Relaxed structures from a DFT study of interstitial H near the interface of Hf0.5Zr0.5O2/SiO2 on Si(001)

They can include metastable forms and reference structures, such as a clean host or a free molecule. Learned potentials proposed many of the starting structures, and made any amorphous part.

A periodic cell (H5Hf17O130Si122Zr16, charge -1), relaxed in r2SCAN:
290
Lattice="10.8885 0 0 0 10.8885 0 1.0861 -0.355 38.0228" pbc="T T T"
O 2.855 2.744 0.152
O 8.318 8.129 0.2
Si 4.038 3.866 0.284
Si 9.468 9.278 0.252
Si 1.596 1.742 0.419
Si 2.012 7.06 0.374
Si 4.108 9.404 0.424
Si 7.208 6.979 0.493
Si 7.516 1.809 0.566
Si 9.187 3.592 0.604
Si 0.246 8.16 1.54
Si 2.831 0.067 1.622
Si 8.493 0.032 1.712
Si 5.679 2.794 1.654
Si 3.036 5.477 1.722
Si 5.639 8.206 1.743
Si 8.315 5.398 1.802
Si 0.105 2.778 1.855
Si 4.275 1.396 2.984
Si 9.789 6.812 3.003
Si 1.53 9.545 3.003
Si 7.039 9.589 3.047
Si 1.564 4.174 3.074
Si 4.345 6.82 3.133
Si 9.785 1.31 3.197
Si 6.929 4.119 3.163
Si 5.634 0.043 4.391
Si 8.351 2.722 4.448
Si 2.93 2.758 4.386
Si 0.218 5.507 4.448
Si 2.914 8.206 4.394
Si 8.406 8.185 4.377
Si 0.258 -0.035 4.5
Si 5.648 5.485 4.541
Si 1.605 1.392 5.799
Si 6.981 1.382 5.794
Si 4.25 4.104 5.815
Si 9.734 4.11 5.785
Si 1.569 6.865 5.794
Si 7.058 6.857 5.815
Si 9.734 9.519 5.808
Si 4.285 9.562 5.774
Si 8.362 0.019 7.131
Si 0.213 2.748 7.149
Si 2.951 0.039 7.172
Si 5.635 2.751 7.152
Si 2.911 5.495 7.154
Si 8.393 5.469 7.175
Si 0.205 8.18 7.177
Si 5.661 8.212 7.153
Si 4.31 1.403 8.54
Si 9.713 1.385 8.501
Si 1.559 4.138 8.511
Si 6.996 4.106 8.514
Si 4.292 6.836 8.518
Si 1.566 9.552 8.515
Si 7.024 9.571 8.524
Si 9.742 6.828 8.553
Si 11.055 0.001 9.854
Si 5.689 0.052 9.89
Si 8.34 2.735 9.877
Si 2.951 2.808 9.859
Si 5.649 5.469 9.886
Si 11.093 5.465 9.908
Si 2.945 8.212 9.884
Si 8.364 8.198 9.896
Si 1.556 1.407 11.102
Si 9.674 4.112 11.226
Si 1.578 6.847 11.243
Si 4.346 9.574 11.23
Si 7.015 1.389 11.317
Si 4.315 4.128 11.298
Si 6.989 6.84 11.252
Si 9.699 9.555 11.291
Si 2.967 0.133 12.447
Si 11.047 2.678 12.462
Si 2.96 5.539 12.625
Si 8.34 5.495 12.619
Si 11.099 8.193 12.613
Si 8.317 -0.019 12.715
Si 5.67 2.761 12.703
Si 5.672 8.209 12.653
Si 1.511 4.078 13.725
Si 1.661 9.637 13.764
Si 9.763 1.342 13.954
Si 4.261 1.368 14.004
Si 9.729 6.844 13.994
Si 7.008 4.158 14.073
Si 4.248 6.944 14.068
Si 6.986 9.509 14.179
Si 2.582 2.584 15.13
Si 10.942 5.204 15.131
Si 0.544 0.208 15.185
Si 8.713 2.98 15.231
Si 3.261 8.791 15.242
Si 5.077 10.426 15.275
Si 5.835 5.804 15.36
Si 8.228 7.894 15.509
O 1.544 1.422 15.621
O 9.87 4.063 15.662
O 7.039 6.814 15.805
H 0.897 5.798 16.186
O 8.13 2.21 16.544
O 2.9 3.432 16.474
O 11.198 10.274 16.58
H 5.366 -0.056 16.68
O 2.458 8.641 16.69
O 5.067 5.46 16.751
O 8.893 8.211 16.971
Si 1.279 9.387 17.559
O 6.204 3.403 17.815
O 10.007 5.988 17.844
Si 7.721 2.825 18
Si 2.448 3.483 18.041
Si 5.209 4.635 18.134
O 0.941 4.058 18.22
Si 9.773 7.537 18.198
O 11.199 8.32 18.273
O 8.876 3.885 18.355
O 2.619 1.985 18.618
O 3.704 4.329 18.678
O 2.037 10.303 18.656
Si 10.35 4.624 18.811
O 7.499 1.625 19.042
O 5.991 5.481 19.275
Si 2.081 0.78 19.536
O 8.96 7.778 19.622
O 11.449 1.189 19.92
H 10.251 3.427 19.966
O 6.656 10.163 20.005
O 10.659 5.556 20.154
Si 7.524 0.636 20.303
O 9.102 0.301 20.537
Si 6.418 5.186 20.81
O 2.968 0.598 20.872
Si 10.404 1.036 21.114
O 7.874 4.601 21.153
Si 9.239 7.992 21.213
Hf 6.041 8.826 21.301
O 5.325 4.145 21.455
O 6.368 6.677 21.477
O 10.421 8.967 21.527
Zr 9.881 4.507 21.611
O 7.038 1.294 21.688
O 3.313 5.754 21.688
O 4.189 8.24 21.935
O 10.116 2.402 22.01
O 7.887 8.588 22.03
O 2.877 3.143 22.169
Si 3.931 4.353 22.214
O 9.384 6.636 22.154
O 1.593 7.68 22.16
O 11.071 0.266 22.384
Si 3.058 7.175 22.395
O 5.446 10.271 22.597
Hf 3.166 1.036 22.791
O 11.353 4.795 23.114
Zr 0.712 9.215 23.116
Zr 7.615 6.588 23.31
O 2.614 9.966 23.297
Hf 6.595 0.855 23.57
O 4.902 1.939 23.612
O 1.636 1.813 23.778
O 6.477 4.983 23.849
O 3.871 4.574 23.877
Hf 10.459 1.555 23.981
O 8.888 4.845 23.973
O 8.428 1.923 24.058
O 3.361 7.178 24.073
O 5.9 7.583 24.077
Zr 4.47 9.173 24.14
Hf 1.872 3.828 24.182
Zr 10.443 6.01 24.715
O 11.493 7.827 24.692
O 8.723 7.436 24.811
O 10.658 10.62 24.789
O 6.267 10.131 24.919
Zr 7.559 3.607 25.038
Hf 5.06 5.916 25.016
O 3.736 0.318 25.117
O 11.014 3.086 25.289
O 1.407 5.467 25.47
O 6.584 1.664 25.584
Zr 4.552 2.211 25.775
O 2.715 3.024 25.952
O 5.615 4.024 25.981
Hf 2.155 7.302 26.036
O 3.72 8.741 26.062
O 6.713 6.273 26.367
O 3.776 6.024 26.552
O 9.816 5.996 26.631
O 8.644 9.73 26.571
Hf 8.325 7.561 26.802
Hf 10.549 10.426 26.814
Zr 6.847 10.629 26.79
O 1.48 0.777 26.924
O 1.284 9.108 26.918
Zr 3.047 10.456 26.941
O 8.016 3.731 26.963
O 9.951 1.458 27.097
Hf 0.945 2.717 27.178
O 4.724 0.875 27.41
O 6.521 8.793 27.62
Zr 6.51 4.907 27.926
O 1.879 6.841 28.085
O 9.976 7.914 28.092
O 7.303 1.117 28.243
O 10.41 3.91 28.252
Hf 8.895 2.494 28.441
O 2.249 3.747 28.39
O 4.909 3.638 28.493
Zr 3.363 5.46 28.538
O 8.049 6.149 28.593
Hf 9.982 5.856 28.786
O 5.218 6.392 28.915
O 2.795 9.67 28.941
O 10.622 10.324 28.93
Zr 0.835 8.503 29.038
Zr 5.618 1.858 29.256
O 0.917 1.855 29.441
Hf 5.784 8.317 29.446
O 7.303 3.447 29.468
O 5.417 10.453 29.727
O 3.736 1.48 29.966
O 11.075 6.924 30.198
O 9.258 1.861 30.346
Hf 2.363 2.942 30.273
O 2.913 5.085 30.448
O 7.389 8.187 30.451
Hf 3.609 10.338 30.584
Zr 10.891 0.476 30.657
O 9.554 4.655 30.805
O 4.427 8.452 30.975
O 0.933 9.351 30.972
O 5.846 2.501 31.328
Zr 7.926 3.238 31.469
O 1.984 0.849 31.691
O 1.056 3.671 31.725
Si 10.583 4.495 32.026
Si 7.719 8.407 32.014
O 3.502 3.353 32.157
O 7.091 4.95 32.157
Hf 11.172 7.853 32.206
O 2.403 7.208 32.339
O 9.181 7.855 32.288
O 9.89 0.103 32.391
O 7.471 9.958 32.384
Zr 2.519 5.169 32.542
Si 4.841 2.592 32.604
O 7.806 1.708 32.731
O 11.229 5.805 32.705
O 3.238 9.832 32.784
O 6.518 7.602 32.855
Si 8.41 0.245 33.014
O 4.288 1.115 33.016
O 4.747 5.947 33.045
Hf 4.073 7.949 33.023
Si 2.775 0.47 33.078
O 9.777 3.59 33.15
Si 6.394 5.949 33.181
O 5.446 3.328 33.935
O 11.213 8.709 34.007
O 1.947 0.773 34.402
O 2.442 5.213 34.516
O 8.247 0.061 34.639
O 7.203 5.837 34.597
Si 9.995 3.439 34.802
O 3.427 7.633 34.898
O 11.518 2.88 35.156
O 8.803 2.509 35.34
O 9.273 7.467 35.332
O 3.492 2.551 35.426
O 9.651 4.91 35.371
Si 10.769 8.144 35.438
Si 1.966 1.954 35.522
Si 5.118 2.812 35.459
Si 2.457 6.476 35.526
Si 7.815 1.25 35.643
O 6.204 1.588 35.62
Si 8.502 6.06 35.557
O 11.838 6.996 35.836
O 5.442 3.823 36.704
O 10.81 9.238 36.678
O 1.872 1.273 36.995
O 2.891 5.909 36.993
O 8.163 0.796 37.148
O 7.882 6 37.061
H 5.842 9.624 37.237
H 10.763 3.663 37.301
O 4.11 7.916 37.97

A periodic cell (H5Hf17O130Si122Zr16, charge -1), relaxed in r2SCAN:
290
Lattice="10.8885 0 0 0 10.8885 0 1.0861 -0.355 38.0228" pbc="T T T"
O 2.887 2.73 0.153
O 8.353 8.111 0.21
Si 4.062 3.862 0.285
Si 9.492 9.272 0.263
Si 1.624 1.734 0.424
Si 2.04 7.051 0.379
Si 4.145 9.387 0.419
Si 7.235 6.969 0.505
Si 7.543 1.801 0.57
Si 9.222 3.58 0.605
Si 0.281 8.155 1.541
Si 2.868 0.054 1.613
Si 8.523 0.026 1.717
Si 5.712 2.792 1.652
Si 3.066 5.468 1.725
Si 5.674 8.199 1.75
Si 8.353 5.386 1.8
Si 0.14 2.77 1.862
Si 4.316 1.382 2.975
Si 9.831 6.798 2.998
Si 1.574 9.532 2.999
Si 1.604 4.161 3.077
Si 4.385 6.806 3.133
Si 7.078 9.577 3.051
Si 9.825 1.296 3.198
Si 6.971 4.106 3.161
Si 5.676 0.033 4.387
Si 2.977 2.742 4.379
Si 8.393 2.709 4.445
Si 0.261 5.496 4.445
Si 2.957 8.192 4.389
Si 8.452 8.17 4.371
Si 5.693 5.471 4.536
Si 0.305 10.839 4.493
Si 1.657 1.372 5.789
Si 7.029 1.366 5.789
Si 4.303 4.084 5.805
Si 9.782 4.094 5.778
Si 1.618 6.849 5.789
Si 7.109 6.839 5.806
Si 4.333 9.545 5.766
Si 9.786 9.5 5.799
Si 8.417 0.002 7.117
Si 0.266 2.729 7.132
Si 5.689 2.735 7.147
Si 2.964 5.475 7.139
Si 5.715 8.194 7.138
Si 3.002 0.02 7.165
Si 8.444 5.454 7.168
Si 0.258 8.165 7.171
Si 4.365 1.382 8.529
Si 9.775 1.363 8.483
Si 1.618 4.11 8.491
Si 7.057 4.085 8.509
Si 4.351 6.812 8.497
Si 9.8 6.808 8.542
Si 1.624 9.532 8.511
Si 7.083 9.549 8.502
Si 11.116 -0.012 9.846
Si 3.006 2.783 9.847
Si 5.752 0.029 9.865
Si 8.414 2.713 9.863
Si 5.704 5.449 9.871
Si 11.158 5.436 9.882
Si 3.011 8.182 9.865
Si 8.426 8.184 9.879
Si 1.618 1.387 11.104
Si 9.76 4.082 11.215
Si 1.648 6.804 11.214
Si 7.052 6.823 11.224
Si 4.414 9.548 11.201
Si 7.088 1.358 11.284
Si 4.372 4.102 11.281
Si 9.765 9.538 11.275
Si 3.035 0.092 12.422
Si 11.129 2.662 12.485
Si 3.021 5.507 12.62
Si 8.414 5.475 12.573
Si 5.744 8.195 12.627
Si 11.177 8.159 12.565
Si 8.388 -0.03 12.703
Si 5.74 2.723 12.657
Si 1.736 9.579 13.729
Si 1.609 4.042 13.777
Si 9.807 6.823 13.94
Si 4.351 1.321 13.957
Si 9.836 1.316 13.963
Si 7.087 4.123 14.004
Si 4.32 6.927 14.031
Si 7.06 9.492 14.159
Si 2.699 2.499 15.135
Si 10.993 5.191 15.108
Si 0.609 0.121 15.155
Si 8.77 2.976 15.209
Si 3.333 8.755 15.236
Si 5.934 5.776 15.268
Si 5.149 10.392 15.255
O 1.652 1.314 15.504
Si 8.317 7.872 15.46
O 9.891 4.089 15.687
O 7.147 6.769 15.713
H 0.872 5.838 16.193
O 8.144 2.246 16.524
O 3.09 3.213 16.529
O 11.259 10.14 16.515
H 5.434 -0.07 16.655
O 5.202 5.443 16.672
O 2.55 8.595 16.688
O 8.941 8.125 16.959
Si 1.349 9.324 17.561
H 1.165 1.251 17.894
Si 7.841 2.757 18.036
O 6.448 3.587 17.957
O 10.007 5.918 17.984
Si 2.629 3.467 18.076
O 1.081 4.044 18.079
Si 5.333 4.753 18.12
Si 9.81 7.512 18.207
O 11.268 8.199 18.22
O 9.212 3.504 18.509
O 3.804 4.492 18.581
Si 10.505 4.511 18.651
O 2.018 10.197 18.727
O 7.457 1.516 18.966
O 2.89 2.2 19.013
Si 1.82 0.926 19.218
O 5.989 5.674 19.284
O 9.019 7.763 19.631
O 11.297 1.408 19.985
O 6.577 10.127 19.99
O 10.715 4.775 20.225
Si 7.444 0.596 20.283
O 9.01 0.259 20.571
O 2.62 0.593 20.781
Si 6.358 5.249 20.809
Si 10.285 1.067 21.129
O 7.8 4.596 21.09
Si 9.184 8.031 21.232
Hf 5.955 8.824 21.313
O 5.251 4.205 21.415
O 6.315 6.7 21.546
O 6.936 1.316 21.632
O 10.372 8.979 21.58
O 3.24 5.811 21.697
Zr 9.699 4.501 21.837
O 9.925 2.448 21.992
O 4.108 8.278 21.959
O 7.83 8.612 22.026
O 2.808 3.21 22.141
O 9.307 6.635 22.111
Si 3.866 4.408 22.197
O 1.515 7.706 22.223
O 10.917 0.301 22.42
Si 2.988 7.217 22.433
Hf 3 1.089 22.549
O 5.418 10.264 22.598
O 11.277 4.842 23.174
Zr 0.664 9.273 23.159
O 2.558 10.042 23.315
Zr 7.548 6.669 23.375
Hf 6.517 0.89 23.53
O 4.787 1.892 23.578
O 1.529 1.863 23.699
O 3.821 4.603 23.866
O 6.425 5.028 23.86
Hf 10.383 1.571 24.013
O 8.827 4.896 23.98
O 8.353 1.972 24.056
O 3.308 7.216 24.106
O 5.842 7.627 24.12
Hf 1.821 3.839 24.179
Zr 4.389 9.252 24.179
O 11.45 7.866 24.741
Zr 10.411 6.049 24.775
O 8.7 7.489 24.843
O 10.631 10.654 24.832
O 6.231 10.174 24.912
Hf 4.997 5.94 25.032
Zr 7.47 3.631 25.072
O 3.714 0.266 25.232
O 10.964 3.104 25.303
O 1.366 5.49 25.502
O 6.509 1.702 25.557
Zr 4.472 2.183 25.72
O 2.652 3.031 25.931
O 5.542 4.033 25.993
Hf 2.118 7.325 26.077
O 3.685 8.74 26.119
O 6.684 6.281 26.37
O 3.732 6.033 26.578
O 8.608 9.765 26.593
O 9.76 6.012 26.667
Zr 6.804 -0.233 26.786
Hf 8.279 7.596 26.839
Hf 10.517 10.448 26.857
O 1.453 0.796 26.974
O 7.967 3.747 26.979
O 1.249 9.128 26.969
Zr 3.017 10.46 27.019
O 9.92 1.482 27.114
Hf 0.907 2.736 27.186
O 4.695 0.935 27.442
O 6.496 8.812 27.626
Zr 6.467 4.933 27.946
O 1.838 6.856 28.12
O 9.928 7.932 28.124
O 7.27 1.147 28.231
O 10.372 3.93 28.27
O 2.222 3.751 28.397
Hf 8.861 2.513 28.462
O 4.87 3.695 28.551
Zr 3.329 5.473 28.565
O 7.998 6.175 28.62
Hf 9.932 5.869 28.818
O 5.178 6.425 28.927
O 2.753 9.667 29.014
O 10.582 10.34 28.961
Zr 11.681 8.513 29.077
Zr 5.581 1.891 29.246
O 0.873 1.874 29.475
O 7.272 3.467 29.48
Hf 5.768 8.336 29.464
O 5.396 10.461 29.724
O 3.709 1.489 29.983
O 11.031 6.926 30.225
Hf 2.333 2.949 30.284
O 9.211 1.867 30.365
O 2.866 5.092 30.468
O 7.372 8.196 30.472
Hf 3.61 10.354 30.622
Zr 10.859 0.487 30.688
O 9.525 4.657 30.825
O 4.43 8.468 31.007
O 11.749 9.355 31.008
O 5.821 2.505 31.335
Zr 7.891 3.239 31.487
O 1.957 0.845 31.711
O 1.03 3.667 31.748
Si 10.556 4.49 32.045
Si 7.691 8.415 32.037
O 3.478 3.357 32.171
O 7.07 4.958 32.173
Hf 11.139 7.849 32.234
O 9.15 7.861 32.326
O 9.86 0.128 32.422
O 2.381 7.207 32.353
O 7.442 9.967 32.4
Si 4.817 2.591 32.611
Zr 2.49 5.167 32.561
O 11.202 5.8 32.727
O 7.765 1.717 32.76
O 3.211 9.829 32.806
O 6.493 7.609 32.878
Si 8.376 0.256 33.035
O 4.263 1.11 33.013
Hf 4.051 7.945 33.041
Si 2.749 0.467 33.096
O 4.729 5.946 33.069
O 9.753 3.583 33.167
Si 6.375 5.954 33.202
O 5.432 3.318 33.941
O 11.205 8.708 34.029
O 1.932 0.771 34.424
O 2.421 5.211 34.534
O 7.192 5.84 34.615
O 8.221 0.058 34.658
Si 9.981 3.434 34.818
O 3.408 7.633 34.918
O 11.506 2.877 35.17
O 8.792 2.504 35.364
O 3.482 2.556 35.436
O 9.641 4.907 35.384
O 9.267 7.467 35.352
Si 1.958 1.956 35.538
Si 5.109 2.813 35.468
Si 2.445 6.472 35.545
Si 10.763 8.142 35.46
O 6.191 1.587 35.643
Si 8.495 6.059 35.57
Si 7.801 1.247 35.664
O 11.827 6.991 35.864
O 5.445 3.832 36.703
O 10.816 9.243 36.69
O 1.88 1.274 37.011
O 2.894 5.899 37.005
O 7.884 5.997 37.078
O 8.162 0.785 37.163
H 5.882 9.601 37.233
H 10.8 3.654 37.303
O 4.151 7.894 37.969

A periodic cell (H5Hf17O130Si122Zr16, charge +1), relaxed in r2SCAN:
290
Lattice="10.8885 0 0 0 10.8885 0 1.0861 -0.355 38.0228" pbc="T T T"
O 2.858 2.743 0.16
O 8.324 8.127 0.216
Si 4.038 3.868 0.281
Si 9.469 9.282 0.258
Si 1.596 1.743 0.413
Si 2.015 7.061 0.375
Si 4.115 9.404 0.419
Si 7.21 6.979 0.495
Si 7.52 1.812 0.564
Si 9.193 3.594 0.602
Si 0.252 8.162 1.542
Si 2.835 0.067 1.616
Si 8.495 0.035 1.715
Si 5.684 2.797 1.652
Si 3.039 5.476 1.723
Si 5.644 8.208 1.744
Si 8.32 5.397 1.801
Si 0.109 2.778 1.855
Si 4.282 1.393 2.976
Si 9.796 6.809 2.998
Si 1.537 9.546 3.001
Si 7.045 9.588 3.047
Si 1.571 4.171 3.072
Si 4.352 6.819 3.13
Si 9.792 1.31 3.197
Si 6.935 4.117 3.161
Si 5.64 0.043 4.387
Si 8.357 2.722 4.446
Si 2.94 2.753 4.381
Si 0.224 5.504 4.444
Si 2.921 8.204 4.39
Si 8.415 8.182 4.373
Si 0.266 -0.036 4.5
Si 5.654 5.484 4.539
Si 1.618 1.389 5.796
Si 6.99 1.379 5.788
Si 4.262 4.096 5.808
Si 9.742 4.107 5.781
Si 1.578 6.859 5.787
Si 7.068 6.851 5.81
Si 9.742 9.513 5.804
Si 4.295 9.559 5.767
Si 8.368 0.014 7.126
Si 0.224 2.746 7.142
Si 5.649 2.748 7.149
Si 2.917 5.486 7.145
Si 5.671 8.208 7.146
Si 2.965 0.033 7.171
Si 8.401 5.464 7.173
Si 0.216 8.174 7.172
Si 4.327 1.399 8.536
Si 9.728 1.377 8.485
Si 1.57 4.134 8.508
Si 7.01 4.098 8.514
Si 4.305 6.822 8.5
Si 9.752 6.824 8.545
Si 1.579 9.545 8.509
Si 7.03 9.564 8.519
Si 11.067 -0.007 9.846
Si 5.703 0.052 9.898
Si 8.366 2.721 9.869
Si 2.962 2.798 9.853
Si 5.656 5.463 9.88
Si 11.099 5.463 9.908
Si 2.959 8.196 9.872
Si 8.378 8.196 9.887
Si 1.566 1.395 11.091
Si 9.701 4.09 11.224
Si 1.607 6.836 11.239
Si 7.004 6.836 11.231
Si 4.366 9.535 11.218
Si 7.059 1.372 11.315
Si 4.322 4.117 11.288
Si 9.711 9.558 11.282
Si 2.973 0.123 12.45
Si 11.085 2.669 12.479
Si 2.968 5.519 12.637
Si 8.35 5.481 12.588
Si 11.083 8.182 12.621
Si 8.35 -0.035 12.748
Si 5.698 2.745 12.667
Si 5.708 8.204 12.651
Si 1.799 9.482 13.689
Si 1.545 4.047 13.762
Si 4.324 1.33 13.961
Si 9.833 1.315 13.968
Si 7.003 4.161 14.028
Si 9.73 6.812 13.977
Si 4.262 6.95 14.04
Si 7.016 9.489 14.196
Si 2.667 2.521 15.098
Si 10.945 5.186 15.117
Si 8.699 2.992 15.2
Si 3.324 8.79 15.309
Si 5.13 10.43 15.295
Si 5.846 5.793 15.365
Si 8.248 7.86 15.504
O 1.704 1.285 15.568
O 9.843 4.077 15.69
O 7.06 6.783 15.812
Si 11.107 0.718 15.91
H 0.842 5.819 16.196
O 3.054 3.339 16.442
O 11.328 10.068 16.413
O 8.087 2.234 16.505
H 5.406 -0.019 16.691
O 5.085 5.428 16.748
O 2.572 8.561 16.761
O 8.927 8.135 16.973
H 10.552 1.469 17.052
Si 1.334 9.295 17.552
O 6.425 3.57 17.931
Si 7.81 2.736 18.031
Si 2.563 3.401 17.99
O 9.996 5.916 17.97
O 1.03 3.98 18.057
Si 5.276 4.68 18.17
Si 9.786 7.506 18.219
O 11.247 8.212 18.238
O 9.19 3.482 18.49
O 2.641 1.913 18.588
Si 10.468 4.504 18.645
O 3.783 4.247 18.668
O 1.957 10.286 18.658
O 7.423 1.504 18.969
O 5.913 5.616 19.319
Si 2.054 0.762 19.551
O 9.002 7.752 19.634
O 11.434 1.246 19.911
O 6.627 10.094 19.993
O 10.719 4.769 20.204
Si 7.502 0.561 20.275
O 9.099 0.264 20.439
Si 6.379 5.234 20.833
O 2.927 0.576 20.884
Si 10.358 1.029 21.079
O 7.832 4.583 21.066
Si 9.207 8.027 21.232
Hf 5.991 8.83 21.352
O 5.298 4.18 21.463
O 6.376 6.706 21.528
O 10.411 8.973 21.53
O 7.06 1.236 21.663
O 3.268 5.764 21.701
Zr 9.726 4.487 21.844
O 10.019 2.428 21.893
O 4.138 8.248 21.915
O 9.341 6.628 22.095
O 7.875 8.628 22.051
O 2.873 3.144 22.182
Si 3.904 4.372 22.23
O 1.546 7.678 22.191
O 10.991 0.287 22.375
Si 3.02 7.187 22.413
O 5.383 10.307 22.607
Hf 3.16 1.051 22.807
Zr 0.682 9.23 23.146
O 11.312 4.805 23.166
O 2.568 9.98 23.302
Zr 7.598 6.672 23.378
Hf 6.583 0.874 23.57
O 4.9 1.964 23.611
O 1.595 1.821 23.751
O 6.47 5.038 23.846
O 3.848 4.599 23.888
Hf 10.434 1.553 23.988
O 8.414 1.985 24.022
O 8.868 4.888 23.956
O 3.347 7.207 24.085
O 5.879 7.64 24.084
Hf 1.855 3.831 24.21
Zr 4.428 9.218 24.172
O 11.482 7.836 24.719
Zr 10.441 6.026 24.79
O 8.744 7.478 24.841
O 10.631 10.641 24.796
O 6.253 10.168 24.918
Hf 5.039 5.942 25.022
O 3.713 0.334 25.1
Zr 7.517 3.631 25.062
O 10.995 3.088 25.294
O 1.406 5.477 25.504
O 6.585 1.693 25.577
Zr 4.543 2.222 25.788
O 2.7 3.021 25.947
O 5.59 4.042 25.962
Hf 2.154 7.321 26.068
O 3.711 8.768 26.086
O 6.716 6.28 26.352
O 3.776 6.049 26.563
O 8.627 9.753 26.587
O 9.792 5.995 26.666
Zr 6.824 -0.25 26.81
Hf 8.307 7.59 26.847
Hf 10.53 10.445 26.845
O 1.461 0.791 26.919
O 1.268 9.123 26.93
O 8 3.751 26.966
Zr 3.023 10.476 26.971
O 9.934 1.476 27.108
Hf 0.923 2.729 27.205
O 4.718 0.876 27.398
O 6.52 8.791 27.623
Zr 6.497 4.929 27.941
O 1.885 6.867 28.104
O 9.957 7.922 28.113
O 7.289 1.135 28.24
O 10.392 3.925 28.267
O 2.243 3.755 28.392
Hf 8.879 2.508 28.461
O 4.903 3.641 28.472
Zr 3.352 5.468 28.558
O 8.021 6.178 28.608
Hf 9.954 5.862 28.833
O 5.211 6.397 28.919
O 10.606 10.336 28.937
O 2.771 9.701 28.953
Zr 11.71 8.514 29.06
Zr 5.611 1.878 29.268
O 0.901 1.866 29.432
O 7.291 3.469 29.473
Hf 5.777 8.325 29.463
O 5.411 10.46 29.714
O 3.728 1.493 29.959
O 11.07 6.928 30.209
Hf 2.346 2.949 30.283
O 9.245 1.877 30.355
O 2.908 5.085 30.454
O 7.382 8.196 30.462
Hf 3.61 10.354 30.594
Zr 10.88 0.488 30.673
O 9.54 4.678 30.81
O 4.416 8.464 30.974
O 0.904 9.362 30.982
O 5.833 2.516 31.328
Zr 7.911 3.252 31.49
O 1.971 0.865 31.686
O 1.039 3.683 31.725
Si 10.57 4.509 32.034
Si 7.708 8.416 32.028
O 3.486 3.357 32.163
O 7.076 4.962 32.163
Hf 11.16 7.863 32.228
O 2.394 7.214 32.343
O 9.17 7.861 32.301
O 9.876 0.119 32.396
O 7.459 9.968 32.389
Si 4.827 2.598 32.607
Zr 2.51 5.177 32.558
O 7.786 1.717 32.737
O 11.217 5.815 32.717
O 3.217 9.84 32.776
O 6.501 7.613 32.862
Si 8.395 0.255 33.022
O 4.278 1.114 33
Hf 4.06 7.958 33.036
Si 2.76 0.478 33.077
O 9.757 3.6 33.149
O 4.732 5.955 33.053
Si 6.379 5.96 33.191
O 5.437 3.329 33.935
O 11.206 8.721 34.021
O 1.936 0.783 34.4
O 2.428 5.219 34.525
O 8.239 0.068 34.645
O 7.193 5.846 34.604
Si 9.983 3.446 34.804
O 3.413 7.64 34.905
O 11.507 2.888 35.155
O 8.792 2.516 35.346
O 9.265 7.476 35.342
O 3.484 2.557 35.427
O 9.643 4.918 35.372
Si 1.956 1.963 35.521
Si 5.11 2.816 35.461
Si 2.445 6.482 35.535
Si 10.76 8.152 35.451
Si 7.806 1.256 35.649
O 6.196 1.592 35.628
Si 8.494 6.067 35.56
O 11.829 7.004 35.85
O 5.437 3.829 36.704
O 10.805 9.247 36.689
O 1.866 1.282 36.996
O 2.886 5.91 36.999
O 7.879 6.003 37.068
O 8.158 0.799 37.153
H 5.852 9.622 37.235
H 10.775 3.67 37.302
O 4.118 7.913 37.975
